Relaxed surfaces of Ni7La2Ca3 (P-3m1)

Miller indices refer to the conventional cell with roughly a = 5.2 Å, c = 11.0 Å. A slab's termination, or an adsorbate's site, needn't be the most stable one. Unless it was free, the lattice is the bulk crystal's, which may come from another functional.

A (0001) slab (12 Ca, 8 La and 28 Ni atoms), relaxed in r2SCAN+rVV10 with the first 26 atoms held:
48
Lattice="5.3212 0 0 0 9.2167 0 0 0 32.5029" pbc="T T F"
Ni 0 0 12.036
Ni 2.661 4.608 12.036
La 0 3.072 12.558
La 2.661 7.681 12.558
Ni 1.351 0.78 14.012
Ni 3.97 0.78 14.012
Ni 2.661 3.048 14.012
Ni 1.31 5.388 14.012
Ni 4.012 5.388 14.012
Ni 0 7.657 14.012
Ca 0 3.072 15.621
Ca 2.661 7.681 15.621
Ca 0 0 16.251
Ca 2.661 4.608 16.251
Ca 2.661 1.536 16.881
Ca 0 6.144 16.881
Ni 0 1.56 18.491
Ni 1.31 3.828 18.491
Ni 4.012 3.828 18.491
Ni 2.661 6.168 18.491
Ni 1.351 8.437 18.491
Ni 3.97 8.437 18.491
La 2.661 1.536 19.945
La 0 6.144 19.945
Ni 0 0 20.467
Ni 2.661 4.608 20.467
Ca 0 0.483 7.913
Ca 2.661 3.457 7.865
Ca 0 6.066 8.346
Ni 2.661 6.084 9.996
Ni 1.27 3.949 10.093
Ni 4.051 3.949 10.093
Ni 1.3 8.287 10.066
Ni 4.021 8.287 10.066
Ni 0 1.68 10.193
La 2.661 1.47 10.973
La 0 6.174 11.51
La 2.661 7.651 20.993
La 0 3.138 21.53
Ni 2.661 2.928 22.31
Ni 1.391 0.66 22.41
Ni 3.931 0.66 22.41
Ni 1.36 5.538 22.437
Ni 3.961 5.538 22.437
Ni 0 7.741 22.507
Ca 2.661 7.759 24.157
Ca 0 1.152 24.637
Ca 2.661 4.125 24.59

A (0001) slab (18 Ca, 12 La and 42 Ni atoms), relaxed in r2SCAN+rVV10 with the first 26 atoms held:
72
Lattice="5.3212 0 0 0 9.2167 0 0 0 40.9343" pbc="T T F"
Ca 0 0 16.251
Ca 2.661 4.608 16.251
Ca 2.661 1.536 16.881
Ca 0 6.144 16.881
Ni 0 1.56 18.491
Ni 1.31 3.828 18.491
Ni 4.012 3.828 18.491
Ni 2.661 6.168 18.491
Ni 1.351 8.437 18.491
Ni 3.97 8.437 18.491
La 2.661 1.536 19.945
La 0 6.144 19.945
Ni 0 0 20.467
Ni 2.661 4.608 20.467
La 0 3.072 20.99
La 2.661 7.681 20.99
Ni 1.351 0.78 22.443
Ni 3.97 0.78 22.443
Ni 2.661 3.048 22.443
Ni 1.31 5.388 22.443
Ni 4.012 5.388 22.443
Ni 0 7.657 22.443
Ca 0 3.072 24.053
Ca 2.661 7.681 24.053
Ca 0 0 24.683
Ca 2.661 4.608 24.683
Ca 0 0.546 7.926
Ca 2.661 3.597 7.896
Ca 0 6.134 8.443
Ni 2.661 6.091 10.065
Ni 1.279 8.306 10.107
Ni 4.043 8.306 10.107
Ni 0 1.676 10.243
Ni 1.261 3.956 10.169
Ni 4.06 3.956 10.169
La 2.661 1.507 10.884
La 0 6.126 11.624
Ni 2.661 4.613 12.117
Ni 0 9.208 12.085
La 2.661 7.784 12.57
La 0 2.961 12.67
Ni 1.42 0.806 14.002
Ni 3.901 0.806 14.002
Ni 2.661 2.975 13.998
Ni 1.306 5.398 14.065
Ni 4.015 5.398 14.065
Ni 0 7.649 14.062
Ca 2.661 7.678 15.638
Ca 0 3.077 15.703
Ca 2.661 1.531 25.231
Ca 0 6.147 25.296
Ni 0 1.633 26.936
Ni 1.24 3.802 26.932
Ni 4.081 3.802 26.932
Ni 2.661 6.176 26.873
Ni 1.354 8.427 26.869
Ni 3.967 8.427 26.869
La 2.661 1.648 28.264
La 0 6.041 28.364
Ni 2.661 4.617 28.85
Ni 0 9.212 28.818
La 2.661 7.699 29.311
La 0 3.101 30.051
Ni 2.661 2.933 30.691
Ni 1.399 0.652 30.765
Ni 3.922 0.652 30.765
Ni 1.382 5.519 30.827
Ni 3.939 5.519 30.827
Ni 0 7.734 30.869
Ca 2.661 7.691 32.492
Ca 0 1.011 33.038
Ca 2.661 4.062 33.008
